Relaxed structures: Pm-3m Ti3InN(100) on Fm-3m Cu(111)

3 cells of Ti3InN(100) on 10 of Cu(111), with [010] along [1-21]; the film is strained by +4.6% and +0.7% in the plane and −2.6% along its normal. The learned potential PET-MAD placed the film on the substrate, for up to three pairs of terminations. DFT then relaxed up to 6 Å on each side of the interface, with the rest of the substrate held and the rest of the film rigid, and the same atoms of each slab alone.

The interface (60 Cu, 9 In, 9 N and 27 Ti atoms), relaxed in r2SCAN+rVV10:
105
Lattice="0 4.3716 0 -12.6197 0 0 0 0 35.84" pbc="T T F"
Cu -11.357 0.724 6.567
Cu -8.833 0.724 6.567
Cu -6.309 0.724 6.567
Cu -3.785 0.724 6.567
Cu -1.261 0.724 6.567
Cu -10.095 2.909 6.567
Cu -7.571 2.909 6.567
Cu -5.047 2.909 6.567
Cu -2.523 2.909 6.567
Cu 0.001 2.909 6.567
Cu -10.096 1.452 8.594
Cu -7.572 1.452 8.594
Cu -5.048 1.452 8.594
Cu -2.524 1.452 8.594
Cu 0 1.452 8.594
Cu -11.358 3.638 8.594
Cu -8.834 3.638 8.594
Cu -6.31 3.638 8.594
Cu -3.786 3.638 8.594
Cu -1.262 3.638 8.594
Cu -12.615 0.002 10.627
Cu -10.091 0.002 10.627
Cu -7.567 0.002 10.627
Cu -5.043 0.002 10.627
Cu -2.519 0.002 10.627
Cu -11.353 2.188 10.627
Cu -8.829 2.188 10.627
Cu -6.305 2.188 10.627
Cu -3.781 2.188 10.627
Cu -1.257 2.188 10.627
Cu -3.778 0.748 12.633
Cu -10.088 2.939 12.646
Cu -11.369 0.73 12.662
Cu -8.806 0.726 12.669
Cu -6.323 0.703 12.699
Cu -1.238 0.698 12.701
Cu -7.553 2.88 12.7
Cu -5.057 2.921 12.664
Cu -2.499 2.915 12.67
Cu -0.009 2.881 12.7
Cu -10.084 1.481 14.604
Cu -3.773 3.679 14.617
Cu -5.068 1.449 14.652
Cu -2.484 1.436 14.666
Cu -11.385 3.627 14.671
Cu -8.789 3.619 14.686
Cu -0.013 1.391 14.84
Cu -6.329 3.58 14.813
Cu -1.23 3.575 14.84
Cu -7.546 1.395 14.868
Cu -10.089 0.056 16.523
Cu -3.771 2.233 16.52
Cu -5.024 0.043 16.665
Cu -2.534 0.039 16.715
Cu -11.301 2.221 16.704
Cu -8.897 2.22 16.758
Cu -12.544 0.01 17.055
Cu -7.618 0.008 17.067
Cu -6.167 2.2 17.124
Cu -1.366 2.195 17.172
Ti -3.718 2.128 18.952
Ti -10.027 4.317 18.952
Ti -12.161 2.147 19.053
Ti -7.894 2.153 19.065
Ti -5.805 4.331 19.072
Ti -1.631 4.329 19.106
N -12.129 4.336 19.153
N -7.926 4.342 19.151
N -3.722 4.324 19.235
In -10.027 2.141 21.097
In -5.809 2.141 21.132
In -1.626 2.14 21.137
Ti -12.111 4.326 21.208
Ti -7.935 4.327 21.205
Ti -3.725 4.325 21.246
Ti -12.115 2.136 23.172
Ti -7.936 2.136 23.169
Ti -3.721 2.138 23.203
N -12.128 4.322 23.221
Ti -10.026 4.324 23.193
N -7.925 4.322 23.219
Ti -5.822 4.323 23.192
N -3.717 4.324 23.243
Ti -1.611 4.323 23.185
In -10.028 2.135 25.23
In -5.822 2.135 25.23
In -1.615 2.135 25.23
Ti -12.13 4.322 25.232
Ti -7.924 4.322 25.232
Ti -3.717 4.322 25.232
N -12.139 4.32 27.244
N -7.932 4.32 27.244
N -3.726 4.32 27.244
Ti -12.131 2.134 27.274
Ti -7.924 2.134 27.274
Ti -3.718 2.134 27.274
Ti -10.036 4.317 27.277
Ti -5.829 4.317 27.277
Ti -1.623 4.317 27.277
Ti -12.133 4.318 29.214
Ti -7.927 4.318 29.214
Ti -3.72 4.318 29.214
In -10.031 2.131 29.302
In -5.824 2.131 29.302
In -1.618 2.131 29.302

The strained slab of Pm-3m Ti3InN(100) alone (9 In, 9 N and 27 Ti atoms), relaxed in r2SCAN+rVV10:
45
Lattice="0 4.3716 0 -12.6197 0 0 0 0 24" pbc="T T F"
N -12.124 4.296 6.872
N -7.917 4.296 6.872
N -3.711 4.296 6.872
Ti -12.124 2.11 7.136
Ti -7.917 2.11 7.137
Ti -3.711 2.11 7.137
Ti -10.02 4.296 7.134
Ti -5.814 4.296 7.134
Ti -1.607 4.296 7.135
In -10.02 2.111 9.028
In -5.814 2.111 9.028
In -1.607 2.111 9.028
Ti -12.123 4.296 9.027
Ti -7.917 4.296 9.027
Ti -3.711 4.296 9.027
Ti -12.124 2.11 11.042
Ti -7.917 2.111 11.042
Ti -3.711 2.11 11.042
N -12.122 4.297 11.043
Ti -10.019 4.298 11.037
N -7.916 4.298 11.042
Ti -5.812 4.298 11.037
N -3.709 4.297 11.043
Ti -1.606 4.298 11.037
In -10.021 2.112 13.065
In -5.814 2.112 13.065
In -1.607 2.112 13.065
Ti -12.123 4.298 13.067
Ti -7.916 4.298 13.067
Ti -3.71 4.298 13.067
Ti -12.123 2.111 15.109
Ti -7.917 2.111 15.109
Ti -3.71 2.111 15.109
N -12.131 4.297 15.079
Ti -10.028 4.294 15.112
N -7.925 4.297 15.079
Ti -5.822 4.294 15.112
N -3.718 4.297 15.079
Ti -1.615 4.294 15.112
Ti -12.126 4.295 17.049
Ti -7.919 4.295 17.049
Ti -3.713 4.295 17.049
In -10.024 2.108 17.137
In -5.817 2.108 17.137
In -1.611 2.108 17.137

The interface (60 Cu, 9 In, 9 N and 27 Ti atoms), relaxed in r2SCAN+rVV10:
105
Lattice="0 4.3716 0 -12.6197 0 0 0 0 35.84" pbc="T T F"
Cu -11.357 0.724 6.556
Cu -8.833 0.724 6.556
Cu -6.309 0.724 6.556
Cu -3.785 0.724 6.556
Cu -1.261 0.724 6.556
Cu -10.095 2.909 6.556
Cu -7.571 2.909 6.556
Cu -5.047 2.909 6.556
Cu -2.523 2.909 6.556
Cu 0.001 2.909 6.556
Cu -10.096 1.452 8.584
Cu -7.572 1.452 8.584
Cu -5.048 1.452 8.584
Cu -2.524 1.452 8.584
Cu 0 1.452 8.584
Cu -11.358 3.638 8.584
Cu -8.834 3.638 8.584
Cu -6.31 3.638 8.584
Cu -3.786 3.638 8.584
Cu -1.262 3.638 8.584
Cu -12.615 0.002 10.616
Cu -10.091 0.002 10.616
Cu -7.567 0.002 10.616
Cu -5.043 0.002 10.616
Cu -2.519 0.002 10.616
Cu -11.353 2.188 10.616
Cu -8.829 2.188 10.616
Cu -6.305 2.188 10.616
Cu -3.781 2.188 10.616
Cu -1.257 2.188 10.616
Cu -11.35 0.73 12.671
Cu -8.832 0.734 12.659
Cu -6.302 0.734 12.658
Cu -3.784 0.73 12.67
Cu -1.257 0.734 12.655
Cu -12.617 2.913 12.658
Cu -10.088 2.913 12.664
Cu -7.567 2.917 12.655
Cu -5.045 2.913 12.663
Cu -2.517 2.913 12.657
Cu -10.085 1.448 14.728
Cu -5.048 1.448 14.727
Cu -12.615 1.451 14.708
Cu -7.567 1.463 14.691
Cu -2.519 1.451 14.709
Cu -11.359 3.623 14.699
Cu -8.821 3.644 14.698
Cu -6.312 3.644 14.697
Cu -3.775 3.623 14.698
Cu -1.257 3.643 14.69
Cu -1.257 2.227 16.749
Cu -5.027 4.333 16.749
Cu -2.509 0.01 16.761
Cu -0.005 0.01 16.761
Cu -7.566 0.073 16.767
Cu -11.339 2.134 16.773
Cu -3.794 2.135 16.771
Cu -8.822 2.214 16.762
Cu -6.311 2.216 16.762
Cu -10.106 4.33 16.751
Ti -1.263 1.02 19.06
Ti -9.674 1.105 19.067
Ti -5.475 1.099 19.067
In -7.574 3.228 19.07
In -11.775 3.289 19.075
In -3.372 3.289 19.074
Ti -11.78 1.09 21.142
N -9.677 1.083 21.092
Ti -7.574 1.067 21.143
N -5.47 1.083 21.092
Ti -3.367 1.091 21.142
N -1.264 1.08 21.089
Ti -9.675 3.267 21.155
Ti -5.473 3.268 21.155
Ti -1.265 3.269 21.151
Ti -9.677 1.082 23.137
Ti -5.472 1.083 23.137
Ti -1.265 1.09 23.137
In -11.781 3.272 23.146
In -7.574 3.266 23.147
In -3.367 3.272 23.146
Ti -11.785 1.082 25.165
N -9.68 1.089 25.154
Ti -7.578 1.082 25.165
N -5.473 1.089 25.154
Ti -3.372 1.082 25.165
N -1.267 1.089 25.154
Ti -9.676 3.274 25.167
Ti -5.469 3.274 25.167
Ti -1.263 3.274 25.167
Ti -9.68 1.086 27.189
Ti -5.473 1.086 27.189
Ti -1.267 1.086 27.189
In -11.78 3.272 27.177
In -7.574 3.272 27.177
In -3.367 3.272 27.177
Ti -11.783 1.082 29.094
Ti -7.576 1.082 29.094
Ti -3.37 1.082 29.094
Ti -9.678 3.264 29.1
Ti -5.472 3.264 29.1
Ti -1.265 3.264 29.1
N -9.676 1.08 29.342
N -5.469 1.08 29.342
N -1.263 1.08 29.342

The strained slab of Pm-3m Ti3InN(100) alone (9 In, 9 N and 27 Ti atoms), relaxed in r2SCAN+rVV10:
45
Lattice="0 4.3716 0 -12.6197 0 0 0 0 24" pbc="T T F"
In -11.775 3.265 6.827
In -7.568 3.265 6.827
In -3.362 3.265 6.827
Ti -9.67 1.079 6.929
Ti -5.463 1.078 6.929
Ti -1.256 1.076 6.929
Ti -11.776 1.08 8.944
N -9.673 1.08 8.893
Ti -7.569 1.08 8.944
N -5.466 1.08 8.893
Ti -3.363 1.08 8.944
N -1.26 1.081 8.893
Ti -9.672 3.265 8.964
Ti -5.465 3.266 8.964
Ti -1.259 3.267 8.964
Ti -9.673 1.081 10.927
Ti -5.467 1.081 10.927
Ti -1.26 1.081 10.927
In -11.775 3.266 10.95
In -7.569 3.266 10.95
In -3.362 3.266 10.95
Ti -11.78 1.078 12.964
N -9.675 1.085 12.953
Ti -7.573 1.078 12.964
N -5.468 1.085 12.953
Ti -3.366 1.078 12.964
N -1.262 1.085 12.953
Ti -9.67 3.27 12.965
Ti -5.464 3.27 12.965
Ti -1.257 3.27 12.965
Ti -9.674 1.081 14.987
Ti -5.468 1.081 14.987
Ti -1.261 1.081 14.987
In -11.775 3.267 14.976
In -7.569 3.267 14.976
In -3.362 3.267 14.976
Ti -11.778 1.078 16.893
Ti -7.571 1.078 16.893
Ti -3.365 1.078 16.893
Ti -9.673 3.26 16.899
Ti -5.466 3.26 16.899
Ti -1.26 3.26 16.899
N -9.67 1.076 17.141
N -5.464 1.076 17.141
N -1.257 1.076 17.141
